Relaxed surfaces of Gd8Si4O19 (P1)

Miller indices refer to the conventional cell with roughly a = 9.5 Å, b = 9.8 Å, c = 9.8 Å, alpha = 93.5°, beta = 73.8°, gamma = 73.5°. A slab's termination, or an adsorbate's site, needn't be the most stable one. Unless it was free, the lattice is the bulk crystal's, which may come from another functional.

A (100) slab (32 Gd, 76 O and 16 Si atoms, net moment 28 μB), relaxed in r2SCAN with the first 62 atoms held:
124
Lattice="9.7667 0 0 -0.6044 9.7691 0 0 0 32.703" pbc="T T F"
Gd 7.26 3.782 12.515
Gd 3.656 2.596 12.638
Gd 8.274 7.48 12.6
Gd 2.098 8.714 12.623
Gd 9.641 1.145 12.954
Gd 0.857 4.779 12.989
Gd 4.435 5.992 12.995
Gd 5.458 9.686 12.966
O 5.725 2.255 13.776
O 9.101 3.231 13.769
O 2.97 4.402 13.845
O 6.814 5.763 13.777
O 0.533 7.142 13.794
O 3.94 8.099 13.79
O 7.574 9.308 13.777
O 2.259 0.998 13.864
O 5.836 0.204 15.32
O 0.18 0.968 15.333
O 4.77 5.782 15.314
Si 1.813 1.108 15.44
Si 5.833 1.848 15.359
O 0.63 5.107 15.354
Si 6.408 5.905 15.355
Si 0.648 6.752 15.38
O 6.583 7.414 15.926
O 7.301 2.129 15.991
O 2.122 7.033 16.011
Gd 9.319 3.23 16.114
Gd 4.229 8.065 16.148
Gd 7.552 9.532 16.133
O 1.943 2.586 16.154
Gd 2.966 4.702 16.212
O 4.719 2.525 16.275
O 7.162 4.897 16.341
O -0.463 7.464 16.279
O 2.581 0.055 16.362
O 8.816 1.676 17.942
O 3.744 6.506 17.882
O 6.089 8.838 17.933
Gd 3.369 1.823 18.107
Gd 6.66 3.309 18.116
Gd 7.86 6.741 18.082
Gd 1.419 8.249 18.101
O 4.259 4.013 18.279
O 8.685 4.436 18.273
O 8.827 8.909 18.266
O 3.53 9.285 18.264
Si 0.522 4.666 18.723
Si 4.644 5.537 18.839
Si 9.599 0.639 18.871
O 1.473 0.78 18.922
O 5.648 1.416 18.916
O 0.38 6.363 18.858
Si 5.014 9.539 18.879
O 6.88 3.347 20.447
O 0.599 4.311 20.383
O 4.096 5.656 20.427
O 7.776 6.99 20.391
O 1.717 8.217 20.428
O 9.198 0.732 20.457
O 3.303 2.134 20.457
O 5.135 9.156 20.462
O 1.7 1.156 9.471
O 5.901 1.924 9.461
O 0.758 3.796 9.496
O 3.47 5.888 9.476
O 6.404 6.086 9.455
O 0.791 6.737 9.45
O 5.357 8.713 9.516
Gd 8.831 5.278 9.631
Gd 4.294 0.456 9.66
Gd 5.076 4.26 9.654
Gd 0.042 8.996 9.675
Si 7.529 1.854 9.985
Si 1.692 2.665 10.135
Si 2.299 6.734 10.138
Si 6.31 7.581 10.133
O 3.336 2.878 10.213
O 7.506 3.585 10.215
O 7.957 7.867 10.211
O 2.384 8.41 10.233
O 7.527 1.497 11.706
O 4.21 0.525 11.842
O 1.352 2.658 11.783
O 5.128 4.225 11.831
O 8.831 5.422 11.8
O 2.29 6.383 11.774
O 5.968 7.536 11.777
O 0.015 9.108 11.828
Gd 0.157 6.636 21.18
Gd 1.807 0.484 21.277
Gd 5.368 1.768 21.264
Gd 6.379 5.392 21.287
Gd 8.765 2.809 21.635
Gd 2.622 3.96 21.574
Gd 3.567 7.666 21.644
Gd 7.222 8.844 21.695
O 7.219 1.179 22.392
O 1.102 2.332 22.385
O 8.56 5.09 22.449
O 2.027 6.029 22.373
O 5.658 7.197 22.442
O 3.954 0.167 22.484
O 4.906 3.88 22.472
O -0.289 8.708 22.488
O 8.441 3.089 24.002
O 2.885 3.691 23.996
O 3.163 7.924 24.039
O 7.407 8.625 23.998
Si 4.549 3.871 24.11
Si 8.564 4.746 24.099
Si 3.344 9.583 24.133
Si 9.13 8.712 24.228
Gd 2.144 5.991 24.516
Gd 7.19 1.242 24.562
Gd 1.171 2.273 24.564
Gd 5.792 7.208 24.601
O 9.568 0.573 24.722
O 7.374 5.604 24.732
O 2.772 0.699 24.758
O 5.463 2.752 24.769
O 0.295 4.814 24.776
O 4.456 5.385 24.772
O 4.848 9.581 24.793

A (100) slab (32 Gd, 76 O and 16 Si atoms, net moment 28 μB), relaxed in r2SCAN with the first 54 atoms held:
124
Lattice="9.7667 0 0 -0.6044 9.7691 0 0 0 31.1625" pbc="T T F"
O 6.395 0.403 12.229
O 4.109 2.934 12.237
O 1.235 5.271 12.25
O 4.869 6.48 12.237
O 2.416 9.196 12.236
O 0.265 1.574 12.305
O 7.595 4.314 12.254
O 8.716 7.939 12.323
O 7.692 2.279 13.814
O 2.065 2.954 13.774
Si 3.703 3.077 13.815
Si 7.709 3.924 13.839
O 2.526 7.145 13.78
O 6.637 7.909 13.792
Si 2.523 8.789 13.819
Si 8.271 8.049 13.9
O 3.878 4.586 14.386
O 9.183 4.205 14.471
O 3.991 9.07 14.451
Gd 6.614 0.402 14.573
Gd 1.524 5.237 14.607
Gd 4.847 6.704 14.592
O 8.4 9.527 14.614
Gd 0.261 1.874 14.671
O 6.599 4.636 14.738
O 1.409 9.466 14.734
O 4.457 2.069 14.801
O 9.038 6.996 14.821
O 1.039 3.678 16.341
O 3.384 6.01 16.393
O 5.506 8.617 16.402
Gd 5.155 3.913 16.542
Gd 3.955 0.481 16.575
Gd 8.48 5.421 16.561
Gd 0.06 8.764 16.566
O 1.554 1.185 16.738
O 5.98 1.608 16.733
O 6.122 6.081 16.725
O 0.825 6.457 16.723
Si 7.584 1.838 17.183
Si 1.939 2.709 17.298
O 7.441 3.535 17.318
Si 2.308 6.711 17.338
Si 6.29 7.58 17.33
O 7.93 7.721 17.382
O 2.338 8.357 17.375
O 7.66 1.483 18.842
O 4.175 0.519 18.907
O 1.391 2.828 18.886
O 5.07 4.162 18.85
O 8.779 5.389 18.888
O 2.43 6.328 18.921
O 5.889 7.673 18.917
O -0.006 9.075 18.917
O 0.737 3.072 7.915
O 3.68 3.239 7.923
O 7.829 3.924 7.926
O 2.654 5.859 7.93
O 7.81 0.942 7.992
O 8.32 8.127 7.996
O 2.481 8.91 7.973
Gd 2.315 1.454 8.116
Gd 6.157 2.399 8.097
Gd 0.983 7.322 8.111
Gd 7.124 6.218 8.171
Si 4.147 8.809 8.427
Si 9.334 3.897 8.603
Si 3.608 4.744 8.571
Si 8.355 9.712 8.59
O 4.757 0.756 8.679
O 5.243 5.062 8.663
O -0.336 5.566 8.722
O 9.359 3.541 10.238
O 3.247 4.718 10.219
O 4.21 8.432 10.155
O 2.365 1.391 10.268
O 6.123 2.579 10.266
O 7.068 6.3 10.305
O 0.915 7.456 10.297
O 7.873 9.633 10.258
Gd 4.54 0.921 10.97
Gd 5.522 4.645 11.034
Gd 9.168 5.849 11.103
Gd 0.312 9.524 11.111
Gd 2.798 6.843 11.421
Gd 6.303 8.133 11.433
Gd 7.956 1.935 11.454
Gd 1.708 3.202 11.46
Gd 7.223 3.795 19.631
Gd 8.288 7.441 19.719
Gd 2.055 8.716 19.729
Gd 3.673 2.554 19.751
Gd 9.682 1.144 20.076
Gd 0.856 4.823 20.112
Gd 4.49 6.001 20.133
Gd 5.456 9.737 20.087
O 9.06 3.214 20.842
O 7.551 9.26 20.848
O 2.206 1.066 20.94
O 5.866 2.253 20.918
O 2.963 4.37 20.895
O 6.78 5.931 20.929
O 0.659 7.121 20.934
O 3.902 8.085 20.865
O 5.705 0.221 22.425
O 0.184 0.821 22.444
O 0.52 5.099 22.463
O 4.773 5.694 22.472
Si 1.827 1.055 22.583
Si 5.851 1.875 22.562
Si 6.419 5.936 22.577
Si 0.664 6.755 22.579
Gd 9.022 3.315 23.021
Gd 3.855 8.202 23.035
Gd 7.655 9.223 23.026
Gd 3.065 4.335 23.06
O 4.661 2.729 23.196
O 7.348 4.822 23.243
O 2.168 6.753 23.246
O 6.318 7.448 23.224
O 9.25 7.623 23.215
O 2.153 9.696 23.226
O 7.344 1.86 23.25
O 1.727 2.556 23.251

A (011) slab (32 Gd, 76 O and 16 Si atoms, net moment 28 μB), relaxed in r2SCAN with the first 58 atoms held:
124
Lattice="9.4952 0 0 0.0452 14.2476 0 0 0 26.8199" pbc="T T F"
O 5.784 0.241 11.078
O 8.199 6.079 11.089
O 5.794 7.348 11.082
O 3.646 1.603 11.204
O 3.69 8.693 11.24
O 8.229 13.236 11.18
O 8.308 2.598 11.379
O 8.315 9.748 11.392
Gd 3.673 5.999 11.578
Gd 0.268 11.505 11.639
Gd 3.783 13.082 11.578
Gd 0.237 4.38 11.676
Si 2.927 2.88 11.828
Si 2.975 9.991 11.832
Si 6.84 6.439 11.932
Gd 0.051 0.792 12.085
Gd 0.049 7.943 12.124
Si 6.903 13.721 12.097
Gd 6.11 2.471 12.178
Gd 6.12 9.516 12.185
O 1.467 6.176 12.414
O 1.538 13.297 12.357
O 6.079 5.16 12.512
O 6.063 12.404 12.572
O 1.576 2.527 12.683
O 4.005 3.753 12.67
O 1.614 9.645 12.673
O 4.054 10.868 12.68
O 7.396 7.535 13.028
O 3.813 6.476 13.825
O 3.801 13.654 13.791
O 7.166 3.169 14.125
O 7.178 10.339 14.124
O 0.104 11.588 14.136
O 0.034 4.47 14.223
O 5.109 1.75 14.276
O 5.163 8.845 14.295
O 0.102 0.748 14.378
O 0.224 7.931 14.438
Gd 5.02 4.464 14.611
Gd 5.086 11.691 14.624
Gd 1.611 6.139 14.732
Gd 1.655 13.273 14.677
Si 4.296 0.513 14.879
Si 4.418 7.567 14.894
Si 8.237 11.241 14.966
Si 8.101 4.176 15.094
Gd 7.443 0.987 15.217
Gd 1.318 2.598 15.174
Gd 7.504 8.199 15.241
Gd 1.461 9.706 15.175
O 2.822 4.311 15.442
O 2.866 11.465 15.438
O 7.473 12.507 15.563
O 2.932 0.911 15.689
O 5.546 6.644 15.66
O 3.076 7.971 15.749
O 5.361 13.85 15.754
O 0.933 6.476 7.702
O 0.99 13.482 7.764
O 4.369 3.362 8
O 6.947 4.455 8.193
O 4.361 10.562 8.158
O 2.375 1.699 8.265
O 2.227 8.972 8.258
O 6.916 11.612 8.328
O 6.935 0.814 8.432
O 6.886 7.894 8.415
Gd 2.233 11.402 8.54
Gd 2.317 4.499 8.596
Gd 8.327 6.198 8.685
Si 1.51 7.617 8.746
Si 1.619 0.366 8.754
Gd 8.337 13.307 8.758
Si 5.481 4.174 8.856
Gd 4.652 1.208 9.084
Gd 8.1 2.558 9.15
Gd 4.713 8.303 9.106
Si 5.419 11.445 9.096
Gd 8.016 9.707 9.162
O 0.153 4.275 9.33
O 0.11 11.355 9.359
O 4.716 5.442 9.466
O 2.849 13.712 9.501
O 2.602 6.72 9.581
O 0.301 0.812 9.683
O 0.177 7.983 9.658
O 5.907 3.019 9.986
O 5.91 10.053 10.034
O 2.458 11.108 10.743
O 2.415 4.027 10.763
O 8.667 2.869 16.088
O 8.802 10.145 16.063
O 5.224 3.924 16.804
O 5.202 11.21 16.837
O 8.429 7.029 17.107
O 1.483 13.333 17.074
O 1.517 6.171 17.164
O 6.251 1.435 17.35
O 8.385 0.063 17.424
O 6.615 8.904 17.361
O 1.531 2.725 17.472
O 1.568 9.741 17.516
Gd 3.062 4.425 17.656
Gd 6.52 5.732 17.662
Gd 3.02 11.553 17.68
Gd 6.305 13.179 17.7
Si 5.631 2.779 17.955
Si 5.731 10.107 17.958
Gd 2.788 0.835 18.109
Si 0.139 6.456 18.124
Gd 2.919 7.906 18.081
Si 0.216 13.581 18.127
Gd 8.923 2.673 18.288
O 4.331 6.204 18.311
Gd 8.844 9.995 18.262
O 4.169 13.341 18.432
O 9.086 4.941 18.513
O 4.296 9.674 18.614
O 4.18 2.571 18.676
O 9.417 12.095 18.71
O 6.776 3.601 18.759
O 6.785 11.039 18.792
O 0.761 0.52 19.109
